Relaxed structures from a DFT study of the bcc W(110) / 3.5 Cl atoms per nm² / bcc W(110) junction

They can include metastable forms and reference structures, such as a clean host or a free molecule. Learned potentials proposed many of the starting structures, and made any amorphous part.

One of the parted halves (Cl2W46), relaxed in r2SCAN with the first 16 atoms held:
48
Lattice="7.7624 0 0 2.5875 7.3185 0 0 0 34" pbc="T T F"
W 3.881 0 6.5
W 1.294 0.915 6.5
W 6.469 1.83 6.5
W 3.881 2.744 6.5
W 1.294 3.659 6.5
W 6.469 4.574 6.5
W 3.881 5.489 6.5
W 9.056 6.404 6.5
W 0 0 8.741
W 5.175 0.915 8.741
W 2.587 1.83 8.741
W 7.762 2.744 8.741
W 5.175 3.659 8.741
W 2.587 4.574 8.741
W 7.762 5.489 8.741
W 5.175 6.404 8.741
W 3.879 0 10.993
W 1.291 0.913 10.989
W 6.467 1.828 10.987
W 3.879 2.742 10.975
W 1.293 3.659 10.987
W 6.467 4.575 10.987
W 3.879 5.488 10.984
W 9.055 6.407 10.982
W 5.173 0.917 13.223
W 2.577 1.826 13.234
W 7.757 2.736 13.225
W 5.172 3.66 13.208
W 2.593 4.579 13.206
W 7.771 5.495 13.229
W 5.178 6.417 13.23
W 2.591 7.318 13.227
W 3.885 2.722 15.442
W 6.44 4.569 15.411
W 1.29 0.923 15.521
W 6.477 1.819 15.465
W 9.053 3.676 15.463
W 3.866 5.506 15.463
W 9.036 6.418 15.464
W 6.478 7.31 15.521
W 7.772 2.876 17.519
W 5.173 3.698 17.53
W 2.548 1.931 17.623
W 2.66 4.512 17.604
W 7.753 5.453 17.628
W 5.266 6.283 17.629
Cl 9.347 5.915 19.379
Cl 2.407 0.445 19.548

One of the parted halves (W32), relaxed in r2SCAN with the first 16 atoms held:
32
Lattice="7.7624 0 0 2.5875 7.3185 0 0 0 34" pbc="T T F"
W 3.884 0.001 24.492
W 1.296 0.916 24.492
W 6.471 1.83 24.492
W 3.884 2.745 24.492
W 1.296 3.66 24.492
W 6.471 4.575 24.492
W 3.884 5.49 24.492
W 9.059 6.404 24.492
W 0.002 0.001 26.733
W 5.177 0.916 26.733
W 2.59 1.83 26.733
W 7.765 2.745 26.733
W 5.177 3.66 26.733
W 2.59 4.575 26.733
W 7.765 5.49 26.733
W 5.177 6.404 26.733
W 3.884 0.001 20.079
W 1.296 0.916 20.079
W 6.471 1.83 20.079
W 3.883 2.745 20.079
W 1.296 3.66 20.079
W 6.471 4.575 20.08
W 3.884 5.49 20.079
W 9.058 6.404 20.079
W 0.002 0.001 22.24
W 5.178 0.916 22.24
W 2.59 1.83 22.24
W 7.765 2.745 22.24
W 5.177 3.66 22.24
W 2.59 4.575 22.24
W 7.765 5.49 22.24
W 5.177 6.405 22.24

One of the parted halves (W40), relaxed in r2SCAN with the first 16 atoms held:
40
Lattice="7.7624 0 0 2.5875 7.3185 0 0 0 34" pbc="T T F"
W 3.881 0 6.5
W 1.294 0.915 6.5
W 6.469 1.83 6.5
W 3.881 2.744 6.5
W 1.294 3.659 6.5
W 6.469 4.574 6.5
W 3.881 5.489 6.5
W 9.056 6.404 6.5
W 0 0 8.741
W 5.175 0.915 8.741
W 2.587 1.83 8.741
W 7.762 2.744 8.741
W 5.175 3.659 8.741
W 2.587 4.574 8.741
W 7.762 5.489 8.741
W 5.175 6.404 8.741
W 3.881 -0.001 10.984
W 1.294 0.914 10.984
W 6.469 1.829 10.984
W 3.881 2.744 10.984
W 1.294 3.659 10.984
W 6.469 4.574 10.984
W 3.881 5.488 10.984
W 9.056 6.403 10.984
W 5.175 0.914 13.232
W 2.588 1.829 13.232
W 7.763 2.744 13.232
W 5.175 3.658 13.232
W 2.588 4.573 13.232
W 7.763 5.488 13.232
W 5.175 6.403 13.232
W 2.588 7.318 13.232
W 1.294 0.913 15.392
W 6.469 1.828 15.392
W 3.881 2.743 15.392
W 1.294 3.658 15.392
W 6.468 4.573 15.392
W 3.881 5.488 15.392
W 9.056 6.402 15.393
W 6.469 7.317 15.392

One of the parted halves (Cl2W38), relaxed in r2SCAN with the first 16 atoms held:
40
Lattice="7.7624 0 0 2.5875 7.3185 0 0 0 34" pbc="T T F"
W 3.884 0.001 24.492
W 1.296 0.916 24.492
W 6.471 1.83 24.492
W 3.884 2.745 24.492
W 1.296 3.66 24.492
W 6.471 4.575 24.492
W 3.884 5.49 24.492
W 9.059 6.404 24.492
W 0.002 0.001 26.733
W 5.177 0.916 26.733
W 2.59 1.83 26.733
W 7.765 2.745 26.733
W 5.177 3.66 26.733
W 2.59 4.575 26.733
W 7.765 5.49 26.733
W 5.177 6.404 26.733
Cl 2.817 0.476 15.93
Cl 6.165 2.304 16.11
W 2.485 1.961 17.838
W 7.771 2.776 17.842
W 5.22 6.305 17.843
W 5.094 3.732 17.865
W 2.591 4.54 17.943
W 7.758 5.358 17.957
W 1.286 0.927 19.956
W 6.491 1.822 20.016
W 3.899 2.732 20.012
W 6.474 4.558 20.011
W 3.88 5.514 20.034
W 9.049 6.416 20.017
W 6.473 7.312 19.96
W 1.323 3.667 20.065
W 5.17 0.916 22.248
W 2.584 1.818 22.242
W 7.755 2.739 22.243
W 7.767 5.497 22.247
W 5.183 6.407 22.237
W 0.002 0.001 22.251
W 5.169 3.656 22.265
W 2.59 4.573 22.262

One of the parted halves (ClW46), relaxed in r2SCAN with the first 16 atoms held:
47
Lattice="7.7624 0 0 2.5875 7.3185 0 0 0 34" pbc="T T F"
W 3.881 0 6.5
W 1.294 0.915 6.5
W 6.469 1.83 6.5
W 3.881 2.744 6.5
W 1.294 3.659 6.5
W 6.469 4.574 6.5
W 3.881 5.489 6.5
W 9.056 6.404 6.5
W 0 0 8.741
W 5.175 0.915 8.741
W 2.587 1.83 8.741
W 7.762 2.744 8.741
W 5.175 3.659 8.741
W 2.587 4.574 8.741
W 7.762 5.489 8.741
W 5.175 6.404 8.741
W 3.88 0.002 10.991
W 1.293 0.915 10.991
W 6.468 1.827 10.984
W 3.882 2.745 10.98
W 1.293 3.659 10.987
W 6.467 4.576 10.987
W 3.878 5.49 10.98
W 9.054 6.408 10.984
W 7.761 -0.001 13.227
W 5.172 0.92 13.227
W 2.576 1.824 13.232
W 7.751 2.742 13.226
W 5.167 3.658 13.203
W 2.591 4.579 13.203
W 7.77 5.495 13.226
W 5.182 6.414 13.231
W 3.886 2.73 15.447
W 1.294 3.657 15.445
W 6.463 4.582 15.445
W 3.87 5.509 15.447
W 3.881 0.006 15.515
W 1.288 0.915 15.515
W 6.47 1.819 15.47
W 9.049 6.42 15.47
W 7.763 2.858 17.535
W 7.755 5.381 17.535
W 2.548 1.946 17.626
W 5.141 3.705 17.558
W 2.615 4.534 17.558
W 5.207 6.293 17.626
Cl 2.583 0.461 19.562

One of the parted halves (ClW32), relaxed in r2SCAN with the first 16 atoms held:
33
Lattice="7.7624 0 0 2.5875 7.3185 0 0 0 34" pbc="T T F"
W 3.884 0.001 24.492
W 1.296 0.916 24.492
W 6.471 1.83 24.492
W 3.884 2.745 24.492
W 1.296 3.66 24.492
W 6.471 4.575 24.492
W 3.884 5.49 24.492
W 9.059 6.404 24.492
W 0.002 0.001 26.733
W 5.177 0.916 26.733
W 2.59 1.83 26.733
W 7.765 2.745 26.733
W 5.177 3.66 26.733
W 2.59 4.575 26.733
W 7.765 5.49 26.733
W 5.177 6.404 26.733
Cl 5.568 5.85 18.161
W 3.885 0.035 20.042
W 3.85 5.499 20.042
W 1.259 0.971 20.081
W 6.445 1.833 20.086
W 3.869 2.724 20.088
W 9.062 3.683 20.085
W 6.503 4.529 20.051
W 9.085 6.41 20.087
W 2.594 1.828 22.237
W 7.763 2.747 22.247
W 5.173 3.669 22.232
W 7.757 5.495 22.232
W 5.178 6.404 22.221
W 2.591 7.315 22.238
W 5.18 0.925 22.257
W 2.579 4.576 22.257
